Relaxed structures: amorphous Al70Zr24Si6 oxynitride with 50% N

A learned potential made each cell by melting and quenching, and DFT then relaxed it at 0 K.

A cell of the glass, with its volume free (Al31N29O29Si3Zr10), relaxed in r2SCAN+rVV10:
102
Lattice="10.5631 0 0 0 10.5631 0 0 0 10.5631" pbc="T T T"
O 6.594 9.054 0.085
N 1.595 10.424 0.248
N 9.126 0.034 0.362
Zr 7.774 1.627 0.37
N 0.207 5.092 0.359
O 0.414 7.845 0.523
Zr 5.868 4.567 0.611
N 5.716 2.43 0.716
Al 2.061 1.497 0.917
N 7.777 6.108 0.857
O 3.475 8.775 0.95
Al 7.334 7.891 1.215
Al 5.119 9.306 1.22
Al 10.126 3.553 1.257
N 3.995 4.859 1.251
Al 0.447 6.396 1.636
O 0.735 2.37 1.681
Zr 1.669 8.945 1.878
O 5.746 7.781 2.046
Si 9.192 10.397 2.048
Al 4.898 1.687 2.2
O 2.053 6.887 2.2
N 8.124 1.235 2.517
N 3.024 1.572 2.516
O 6.826 4.209 2.46
Al 8.172 5.507 2.612
N 8.149 9.048 2.581
O 1.39 4.534 2.697
N 5.09 10.442 2.699
O 9.253 3.952 2.803
N 0.122 10.112 2.776
Zr 3.252 5.41 3.108
N 9.895 6.434 3.061
Al 1.803 2.868 3.251
Al 7.663 2.877 3.34
Al 3.48 0.066 3.667
O 5.826 2.118 3.814
Al 5.841 7.482 3.772
Al 8.932 7.845 3.788
Zr 6.895 10.475 3.766
Al 0.148 4.963 3.995
N 7.406 6.558 3.977
N 2.378 9.165 4.029
O 4.272 6.816 4.172
N 3.289 3.738 4.496
Al 0.599 9.712 4.473
O 6.02 8.88 4.814
N 0.656 3.117 4.865
N 1.643 6.16 5.007
Al 2.903 7.631 4.976
Al 4.554 2.502 5.098
O 8.08 3.043 5.056
O 3.408 1.055 5.163
N 9.921 8.572 5.269
N 7.663 0.184 5.734
Al 1.761 1.736 5.668
Al 7.652 5.99 5.658
Al 0.133 6.991 5.687
O 0.671 0.377 5.762
N 9.451 5.446 5.775
Al 9.664 3.35 5.966
Al 7.264 1.911 6.263
Zr 2.301 4.54 6.338
Al 6.774 9.184 6.468
O 3.402 7.901 6.647
N 5.561 2.579 6.685
O 7.279 7.438 6.65
O 6.82 5.016 6.948
N 4.12 5.073 7.008
O 2.335 2.542 7.1
Zr 9.558 10.396 7.061
O 8.761 2.138 7.227
Si 5.47 4.142 7.38
O 0.405 6.7 7.435
Si 9.838 5.464 7.526
N 0.017 3.972 7.629
Al 3.788 9.381 7.564
N 5.517 9.616 7.712
Al 7.043 6.501 8.133
Al 3.939 6.596 8.145
O 8.139 9.476 8.084
O 3.109 0.306 8.376
O 0.188 9.164 8.514
N 0.135 1.177 8.612
Al 1.912 1.642 8.558
Al 9.727 2.713 8.664
N 8.712 5.978 8.654
O 5.582 3.835 9.047
O 5.531 6.629 8.954
O 3.028 8.426 8.964
N 2.482 5.86 9.065
Al 6.699 9.83 9.051
O 6.844 1.055 9.222
Zr 1.143 7.507 9.198
Zr 4.884 1.803 9.335
Al 0.018 10.394 9.866
N 2.725 2.52 9.997
Al 3.139 9.832 10.057
N 8.901 3.279 10.336
Al 8.983 5.28 10.274
O 4.626 0.123 10.493
Zr 2.332 4.551 10.518

A cell of the glass, with its volume free (Al31N29O29Si2Zr11), relaxed in r2SCAN+rVV10:
102
Lattice="10.5279 0 0 0 10.5279 0 0 0 10.5279" pbc="T T T"
Si 7.146 1.24 0.066
Zr 2.205 4.354 0.131
Zr 9.597 3.655 0.247
Al 3.462 7.725 0.392
N 1.127 2.626 0.481
O 1.769 8.11 0.644
N 5.621 1.356 0.891
O 6.866 8.173 0.903
O 7.942 5.268 1.018
O 8.244 1.964 1.126
Al 4.435 10.421 1.166
N 3.709 3.389 1.448
Al 1.225 9.648 1.496
N 2.725 0.258 1.819
Al 2.364 2.063 1.796
O 4.384 6.923 1.761
O 10.38 6.763 1.9
Zr 8.686 7.867 1.911
N 9.654 9.703 1.914
O 2.011 5.342 2.114
Al 8.683 0.704 2.297
Al 5.114 2.467 2.305
Al 5.788 7.886 2.25
N 9.944 4.203 2.532
O 4.979 9.407 2.582
Zr 4.073 5.136 2.682
Si 0.489 5.56 2.806
Zr 7.678 4.872 2.955
N 5.879 3.934 3.14
N 6.988 6.85 3.156
N 1.434 8.989 3.338
O 9.953 1.343 3.386
O 1.871 2.66 3.472
N 7.484 0.575 3.634
Al 0.153 2.926 3.597
N 4.39 1.511 3.707
Zr 3.347 9.905 3.853
O 8.973 8.187 4.188
Zr 10.276 9.713 4.177
N 0.714 6.003 4.435
Al 5.885 0.795 4.488
Al 1.576 7.623 4.635
O 4.353 5.482 4.657
O 3.363 7.935 4.692
Al 2.968 2.058 4.77
O 8.355 5.373 4.853
Al 7.714 7.114 4.854
Zr 8.507 1.541 5.148
O 10.074 3.205 5.219
O 2.241 0.514 5.261
O 5.053 10.014 5.325
O 6.533 2.17 5.519
Zr 5.313 3.77 5.516
Al 9.983 5.367 5.667
Al 4.442 6.944 5.661
O 10.126 0.475 5.837
N 6.263 7.482 6.043
N 0.881 8.63 6.103
N 3.557 3.05 6.156
O 7.563 10.405 6.358
Al 6.16 9.313 6.471
Al 1.216 0.047 6.748
Al 10.469 2.88 7.014
N 8.956 6.725 7.009
O 8.646 2.501 7.114
N 0.324 4.659 7.19
N 6.196 4.696 7.189
N 3.326 6.629 7.16
Al 7.153 6.426 7.388
Al 10.09 8.149 7.408
Al 2.139 8.078 7.462
N 1.213 1.708 7.741
Al 1.839 5.527 7.737
Al 2.913 2.509 7.793
O 2.674 9.707 7.812
Zr 8.304 0.572 8.133
Al 7.426 3.474 8.072
O 5.691 9.594 8.145
N 9.747 9.711 8.273
Al 9.856 5.637 8.438
N 0.867 7.1 8.463
O 2.797 4.208 8.592
Zr 4.668 5.668 8.581
Al 4.085 10.275 8.768
N 3.863 1.563 9.019
N 6.829 2.098 9.149
N 8.408 4.655 9.068
N 6.337 6.887 9.068
O 9.622 2.02 9.407
Al 0.752 1.415 9.593
Al 6.281 8.742 9.778
Al 5.133 2.51 9.904
O 5.545 4.335 9.986
O 3.332 6.211 10.047
Al 7.066 5.429 10.059
Al 9.548 9.602 10.134
N 7.72 10.237 10.078
N 0.355 5.201 10.188
N 4.442 9.18 10.317
Al 0.519 7.047 10.432
O 9.449 7.851 10.407
O 0.618 10.401 10.451

A cell of the glass, with its volume free (Al30N28O29Si3Zr10), relaxed in r2SCAN+rVV10:
100
Lattice="10.4939 0 0 0 10.4939 0 0 0 10.4939" pbc="T T T"
N 5.855 2.878 0.093
O 6.604 8.176 0.069
Al 10.167 5.879 0.271
Zr 1.108 8.629 0.262
N 9.002 2.303 0.447
N 9.481 9.481 0.386
Al 0.374 3.032 0.702
Al 4.026 3.441 0.738
Al 3.812 9.807 0.677
O 1.242 6.641 0.827
O 5.472 0.096 0.926
Zr 4.97 7.058 0.932
O 2.184 3.451 1.019
Al 7.429 2.912 1.139
Al 8.088 8.398 1.053
O 2.143 9.844 1.426
N 4.139 5.148 1.51
N 9.014 6.881 1.494
Zr 9.406 0.76 1.662
O 0.709 1.668 1.925
O 10.422 4.568 1.869
O 3.972 2.051 2.022
Zr 2.015 5.155 2.206
N 4.382 8.65 2.211
O 7.593 4.299 2.309
Al 5.4 1.051 2.388
Al 8.944 5.37 2.496
N 7.065 1.811 2.641
Al 2.289 2.068 2.687
N 7.739 9.143 2.79
O 5.907 6.821 2.878
Al 4.71 5.554 3.252
Al 9.185 7.902 3.306
Zr 2.712 8.546 3.359
Al 5.91 8.598 3.387
N 0.488 8.703 3.54
N 2.907 6.382 3.622
Al 6.901 3.406 3.721
O 2.179 3.582 3.658
N 5.373 0.066 3.93
N 9.559 0.999 3.911
O 9.237 6.155 4.033
Zr 7.54 0.343 4.2
N 2.289 0.911 4.227
N 5.374 4.234 4.237
Al 0.63 0.072 4.271
Al 4.021 0.754 4.977
Al 9.595 2.472 5.052
O 0.109 3.993 5.102
O 8.879 8.425 5.131
N 7.864 2.996 5.219
O 6.202 8.301 5.326
Al 0.119 8.33 5.353
N 3.217 8.357 5.371
Al 9.792 5.497 5.596
O 4.067 2.38 5.663
Zr 1.92 2.891 5.671
Zr 2.53 6.478 5.69
Si 4.745 3.9 5.756
O 0.567 9.872 5.931
N 0.51 6.8 6.235
Al 4.752 8.796 6.191
O 7.476 0.03 6.271
N 3.269 4.622 6.265
Al 7.659 8.718 6.303
O 0.12 1.897 6.413
O 4.491 0.017 6.505
Si 7.554 3.836 6.699
N 8.595 5.204 6.92
N 5.877 4.208 6.971
Al 0.564 0.245 7.431
O 2.241 0.907 7.551
Al 7.737 0.968 7.782
O 1.504 3.457 7.795
Al 0.833 7.278 8.039
N 4.716 8.547 8.046
Al 3.658 10.331 8.035
N 7.783 2.792 8.063
Al 2.757 4.665 8.086
N 2.514 6.509 8.131
N 7.978 8.26 8.072
N 9.44 0.586 8.285
Al 8.431 6.383 8.339
Zr 9.894 2.773 8.607
N 0.792 9.038 8.647
O 6.564 0.175 8.914
Si 3.799 7.334 8.889
Al 6.408 8.849 8.931
Al 2.478 2.039 9.008
Zr 6.015 4.331 9.045
Al 9.424 9.422 9.016
O 10.019 6.722 9.139
O 3.615 3.586 9.266
O 4.866 6.142 9.362
O 7.505 5.48 9.533
N 3.742 0.713 9.635
O 0.92 1.907 9.79
O 10.4 4.316 9.906
Al 5.503 1.135 10.001
N 3.411 8.153 10.323

A cell of the glass, with its volume free (Al31N29O29Si2Zr11), relaxed in r2SCAN+rVV10:
102
Lattice="10.4956 0 0 0 10.4956 0 0 0 10.4956" pbc="T T T"
N 7.665 7.037 0.025
N 1.375 10.223 0.248
N 2.753 4.207 0.291
N 9.044 9.524 0.275
N 3.94 9.043 0.428
Zr 4.748 2.683 0.537
Al 3.229 7.396 0.53
O 10.268 5.086 0.712
Al 5.621 9.789 0.861
N 8.415 2.362 1.021
N 0.588 2.543 1.108
Si 8.161 8.295 1.139
Al 1.494 5.463 1.217
Zr 6.122 6.308 1.354
O 5.823 4.081 1.52
N 1.645 7.35 1.504
Zr 10.165 0.581 1.572
Al 9.625 3.628 1.641
N 5.673 0.992 1.685
O 4.099 6.347 1.724
Al 2.172 9.319 1.731
N 6.622 8.609 1.892
O 3.406 2.193 2.103
Al 7.347 1.573 2.335
Al 1.818 2.816 2.454
N 8.985 7.658 2.502
Al 0.288 7.786 2.724
O 8.432 0.209 2.777
N 0.592 9.582 2.79
Al 4.264 0.881 2.904
N 1.784 4.712 2.925
N 3.278 9.867 3.107
N 6.805 5.786 3.22
Al 6.115 4.038 3.299
Al 3.422 5.601 3.274
N 9.454 4.473 3.454
Al 8.571 6.209 3.582
N 1.121 1.773 3.8
N 7.086 2.573 3.91
Zr 7.697 9.086 3.932
Si 0.514 5.063 4.051
O 0.313 6.681 4.134
N 4.547 4.473 4.197
O 3.752 6.992 4.3
Al 4.05 8.745 4.342
O 4.616 1.427 4.529
Zr 1.452 10.344 4.475
Al 8.379 3.527 4.864
N 5.819 8.547 4.898
Zr 5.7 6.319 5.029
O 8.193 7.187 5.133
Al 4.137 3.018 5.218
N 7.53 0.114 5.448
Al 6.211 1.456 5.417
Al 0.89 2.559 5.442
O 0.823 4.401 5.483
O 10.072 9.446 5.455
O 2.97 9.355 5.615
N 7.299 4.709 5.838
O 2.645 2.821 6.108
N 9.533 2.715 6.15
O 5.497 2.856 6.346
O 0.924 0.943 6.354
Al 6.294 9.412 6.549
Zr 9.176 0.657 6.581
Al 8.143 6.1 6.592
O 5.366 6.156 7.043
Zr 10.117 8.108 7.015
O 5.654 0.499 7.077
O 1.732 7.529 7.096
Al 3.128 8.651 7.189
Al 10.09 4.149 7.349
N 9.802 6.007 7.269
O 4.847 8.555 7.611
Zr 6.087 4.215 7.679
N 7.72 8.567 7.686
Al 2.497 3.339 7.751
Al 1.223 0.484 8.026
O 3.996 4.122 8.186
N 10.206 9.929 8.227
O 7.439 5.792 8.263
O 2.59 9.92 8.264
N 1.181 4.457 8.407
Al 1.334 6.347 8.366
O 8.194 1.077 8.507
Zr 6.176 7.413 8.651
Al 5.742 1.001 8.751
O 1.735 2.012 8.769
O 9.073 3.77 8.897
Al 8.187 9.854 9.097
N 6.238 2.752 9.314
N 0.073 7.377 9.285
O 2.817 6.685 9.412
Zr 9.172 5.916 9.53
Al 3.693 5.169 9.554
O 4.183 1.137 9.693
Al 8.05 2.511 9.676
O 6.411 10.021 9.703
O 5.278 5.88 9.881
Al 0.156 9.087 9.893
Al 3.055 10.291 9.916
Al 1.29 3.272 10.025

A cell of the glass, with its volume free (Al31N29O29Si3Zr10), relaxed in r2SCAN+rVV10:
102
Lattice="10.6192 0 0 0 10.6192 0 0 0 10.6192" pbc="T T T"
O 6.145 10.55 0.143
Zr 6.677 3.595 0.421
N 4.605 3.969 0.364
N 3.58 1.192 0.591
Al 7.807 10.289 0.728
Al 0.318 10.382 0.712
O 0.408 4.76 0.769
Zr 7.921 6.575 0.769
O 8.592 4.356 0.884
N 0.254 8.61 1.065
O 7.612 8.533 1.38
Zr 4.483 10.313 1.352
Al 3.874 2.703 1.6
N 3.044 6.352 1.553
Al 1.764 4.953 1.815
Al 4.528 5.151 1.819
O 2.148 3.204 1.894
O 6.616 2.627 2.143
N 6.272 5.719 2.105
O 0.474 0.615 2.234
Al 9.768 4.508 2.317
N 9.226 6.373 2.38
N 7.975 0.247 2.457
O 3.083 9.471 2.667
Zr 0.092 7.728 2.817
Al 1.113 2.184 2.883
Al 3.118 7.646 2.942
Al 9.512 0.989 3.049
O 4.728 0.893 3.057
N 9.993 2.813 3.057
N 4.403 3.713 3.154
Al 7.743 9.089 3.215
O 0.769 5.23 3.274
Al 6.561 1.065 3.379
Al 6.365 3.795 3.588
Si 6.039 6.5 3.626
N 4.659 7.425 3.813
O 9.48 8.99 3.827
Al 3.28 0.205 3.913
O 8.25 4.526 3.937
Al 8.69 6.201 4.148
N 1.735 7.527 4.106
O 6.361 9.868 4.117
N 7.347 7.416 4.256
N 2.167 1.643 4.367
N 6.964 2.333 4.65
Al 3.51 3.034 4.684
O 5.891 5.244 4.758
N 9.758 0.911 4.934
Al 5.145 8.835 4.887
Zr 9.091 2.934 5.034
Zr 1.213 5.721 5.379
O 9.866 6.565 5.423
Al 9.737 9.729 5.448
N 3.728 9.877 5.428
O 2.939 4.529 5.489
Al 2.283 8.57 5.522
Al 0.878 0.935 5.686
O 0.221 3.731 5.798
O 4.462 2.123 6.003
Al 7.267 7.716 6.13
N 0.903 9.65 6.056
Zr 4.44 5.93 6.17
Al 6.252 2.374 6.285
O 5.548 7.852 6.338
N 8.339 9.158 6.509
N 2.689 7.08 6.56
Al 4.37 0.449 6.746
O 6.258 0.605 6.904
N 7.587 3.391 7.179
O 7.717 6.356 7.198
N 0.748 1.295 7.493
Si 7.513 10.252 7.508
N 5.054 4.78 7.675
N 0.662 5.619 7.663
Zr 9.659 6.955 7.683
Zr 0.963 3.355 7.768
Al 6.833 4.998 7.99
O 8.564 0.87 8.056
Al 2.125 6.598 8.235
Zr 1.562 9.776 8.195
N 3.753 10.613 8.428
Si 8.219 2.517 8.461
O 10.273 8.718 8.533
O 6.717 9.353 8.588
N 2.681 3.071 8.818
Al 10.233 1.074 9.098
N 9.766 3.022 9.093
Al 3.996 4.293 9.198
O 3.326 5.923 9.364
N 1.889 7.981 9.434
Al 5.2 9.756 9.359
Al 2.82 1.368 9.542
O 7.104 2.315 9.618
O 6.998 5.291 9.756
N 9.476 6.459 9.777
N 1.189 0.394 9.861
Al 0.157 7.832 10.072
Al 9.803 4.619 10.164
O 9.312 0.197 10.531
Al 3.218 7.287 10.503
O 4.417 8.622 10.571

A cell of the glass, with its volume free (Al29N29O28Si3Zr11), relaxed in r2SCAN+rVV10:
100
Lattice="10.4113 0 0 0 10.4113 0 0 0 10.4113" pbc="T T T"
N 3.285 4.504 0.002
N 1.142 6.185 0.082
Si 2.958 6.223 0.14
O 0.118 2.885 0.195
N 8.032 4.556 0.231
N 5.379 2.307 0.303
Al 9.743 1.04 0.522
O 8.773 7.237 0.807
N 8.198 2.058 1.148
O 5.915 7.455 1.15
Al 1.585 9.694 1.249
Al 10.394 6.91 1.449
Zr 9.202 3.736 1.614
Zr 7.523 8.611 1.738
N 3.283 9.239 1.719
O 8.81 10.198 1.74
N 0.725 0.751 1.78
N 3.484 6.406 1.753
N 6.046 0.061 1.921
Al 5.016 1.888 2.065
O 3.302 2.364 2.323
N 0.771 8.344 2.271
Zr 3.011 4.479 2.383
Al 7.544 1.158 2.624
Al 5.294 6.473 2.635
O 0.957 3.557 2.696
Al 1.651 1.87 2.84
O 9.811 5.817 2.777
Al 4.618 9.644 2.884
Zr 2.513 7.66 3.2
N 6.226 2.357 3.361
O 8.676 8.387 3.432
Zr 10.156 10.005 3.372
N 4.623 4.81 3.586
O 4.723 7.944 3.64
N 6.862 6.284 3.794
O 8.727 3.72 3.879
O 1.991 5.506 3.934
Al 0.271 4.738 3.96
O 8.654 0.932 4.113
Al 8.645 6.748 4.127
N 3.898 0.258 4.26
O 1.086 1.128 4.362
Zr 6.583 4.15 4.465
Zr 5.554 1.116 5.039
N 6.509 9.71 5.074
N 2.182 8.179 5.187
Al 8.971 2.423 5.255
O 0.352 3.607 5.353
O 10.021 9.31 5.374
Zr 3.619 4.659 5.516
N 9.997 6.217 5.516
Zr 5.921 7.737 5.451
Al 8.254 9.51 5.582
Al 2.901 9.859 5.593
O 5.163 3.459 5.828
O 7.974 7.679 5.835
O 7.321 2.534 5.914
Al 0.532 7.915 5.936
Al 1.077 1.797 6.053
O 2.598 2.879 6.286
Al 0.552 4.908 6.53
N 4.719 6.189 6.532
O 4.18 8.948 6.616
O 7.306 5.196 6.699
O 2.178 5.582 6.706
N 9.802 1.798 6.794
Al 8.605 6.335 6.877
N 2.041 0.387 7.024
N 5.052 1.158 7.133
Zr 3.069 7.338 7.298
O 8.307 10.036 7.301
Al 3.313 1.687 7.423
Al 6.323 2.512 7.457
Al 5.255 9.858 7.724
Al 5.896 5.402 7.782
N 1.022 8.028 7.764
O 6.353 8.438 7.817
Si 8.945 1.05 8.048
N 0.114 4.904 8.246
Al 1.021 9.881 8.381
Al 8.033 8.78 8.522
N 5.537 3.805 8.572
N 8.86 7.116 8.552
N 7.486 1.729 8.771
Al 0.249 6.699 8.83
O 3.04 2.505 8.985
N 9.935 0.284 9.223
O 6.353 6.347 9.237
Zr 1.32 3.896 9.484
N 3.681 7.349 9.458
N 4.916 9.79 9.526
Si 4.369 3.31 9.698
Al 5.638 7.912 9.671
Al 7.976 6.188 9.944
O 1.883 9.623 9.923
Al 7.153 2.998 10.14
O 7.312 9.227 10.095
Al 3.497 9.072 10.296
Al 6.175 0.445 10.353
